Relaxed surfaces of C15Ta6Nb10Ti2S6Li (C2/m)

Miller indices refer to the conventional cell with roughly a = 5.5 Å, b = 9.5 Å, c = 19.7 Å, beta = 90.0°. A slab's termination, or an adsorbate's site, needn't be the most stable one. Unless it was free, the lattice is the bulk crystal's, which may come from another functional.

A (001) slab (30 C, 2 Li, 20 Nb, 12 S, 12 Ta and 4 Ti atoms), relaxed in r2SCAN:
80
Lattice="5.4971 0 0 -0.0004 9.5209 0 0 0 34.6044" pbc="T T F"
Li 0.003 0.002 7.843
S 3.634 0.003 9.244
S 0.925 1.621 9.245
S 0.925 7.905 9.247
S 3.671 3.184 9.256
S 0.92 4.763 9.259
S 3.671 6.343 9.254
Nb 1.823 0.004 10.916
Nb 4.578 1.593 10.915
Nb 1.84 3.186 10.915
Nb 4.581 4.764 10.915
Nb 1.842 6.34 10.914
Nb 4.576 7.933 10.915
C 3.669 0.002 12.2
C 0.909 1.577 12.2
C 3.661 3.184 12.211
C 0.934 4.762 12.214
C 3.661 6.341 12.207
C 0.909 7.948 12.204
Ta 2.748 1.587 13.419
Ta 0 3.176 13.415
Ti 2.752 4.758 13.395
Ta 0.005 6.349 13.415
Ta 2.742 7.938 13.418
Ti 5.487 9.519 13.392
C 1.819 0.012 14.715
C 4.596 1.583 14.716
C 1.826 3.163 14.716
C 4.571 4.773 14.719
C 1.849 6.344 14.717
C 4.573 7.924 14.715
Ta 0.9 1.558 16.023
Ta 3.649 6.32 16.022
Nb 3.644 3.197 16.052
Nb 0.949 4.754 16.051
Nb 0.894 7.96 16.051
Nb 3.697 9.514 16.052
C 5.496 0 17.303
C 2.726 1.6 17.302
C 0.023 3.161 17.302
C 2.75 4.76 17.301
C 5.475 6.36 17.302
C 2.77 7.921 17.302
Nb 1.799 0.007 18.553
Nb 4.601 1.563 18.553
Ta 1.849 3.203 18.582
Nb 4.548 4.767 18.552
Nb 1.854 6.321 18.553
Ta 4.596 7.961 18.582
C 0.922 1.598 19.888
C 3.65 3.177 19.888
C 0.929 4.748 19.889
C 3.672 6.357 19.889
C 0.899 7.937 19.887
C 3.674 9.508 19.886
Ti 5.493 0.002 21.209
Ta 2.748 1.584 21.19
Ta 0.001 3.174 21.186
Ti 2.758 4.762 21.213
Ta 0.005 6.343 21.186
Ta 2.743 7.933 21.189
C 4.585 1.577 22.393
C 1.839 3.183 22.404
C 4.576 4.759 22.404
C 1.839 6.334 22.401
C 4.584 7.94 22.397
C 1.814 9.519 22.39
Nb 0.908 1.575 23.689
Nb 3.668 3.167 23.69
Nb 0.926 4.757 23.689
Nb 3.669 6.349 23.689
Nb 0.906 7.942 23.69
Nb 3.664 9.517 23.69
S 4.574 1.577 25.348
S 1.828 9.518 25.345
S 1.823 3.139 25.359
S 4.612 4.758 25.361
S 1.823 6.376 25.357
S 4.574 7.938 25.35
Li 2.746 4.759 26.761
